Relaxed crystal structures

Ir2MnSi (I4/mmm), relaxed in r2SCAN:
{"group": "I4/mmm", "cell": {"a": 3.992, "c": 6.711}, "sites": [["Ir", "4d", 0, 0.5, 0.25], ["Mn", "2a", 0, 0, 0], ["Si", "2b", 0, 0, 0.5]]}

HfMnIr2 (Fm-3m), relaxed in r2SCAN:
{"group": "Fm-3m", "cell": {"a": 6.327}, "sites": [["Hf", "4a", 0, 0, 0], ["Mn", "4b", 0.5, 0.5, 0.5], ["Ir", "8c", 0.25, 0.25, 0.25]]}

Y2MnIr2 (Immm), relaxed in r2SCAN:
{"group": "Immm", "cell": {"a": 8.398, "b": 5.73, "c": 4.217}, "sites": [["Mn", "2a", 0, 0, 0], ["Y", "4f", 0.2052, 0.5, 0], ["Ir", "4h", 0, 0.2704, 0.5]]}

Th2MnIr2 (Immm), relaxed in r2SCAN:
{"group": "Immm", "cell": {"a": 8.488, "b": 5.863, "c": 4.352}, "sites": [["Mn", "2a", 0, 0, 0], ["Th", "4f", 0.1982, 0.5, 0], ["Ir", "4h", 0, 0.2501, 0.5]]}

Ca2MnIr2 (Immm), relaxed in r2SCAN:
{"group": "Immm", "cell": {"a": 8.973, "b": 5.441, "c": 4.229}, "sites": [["Mn", "2a", 0, 0, 0], ["Ca", "4f", 0.1998, 0.5, 0], ["Ir", "4h", 0, 0.2654, 0.5]]}
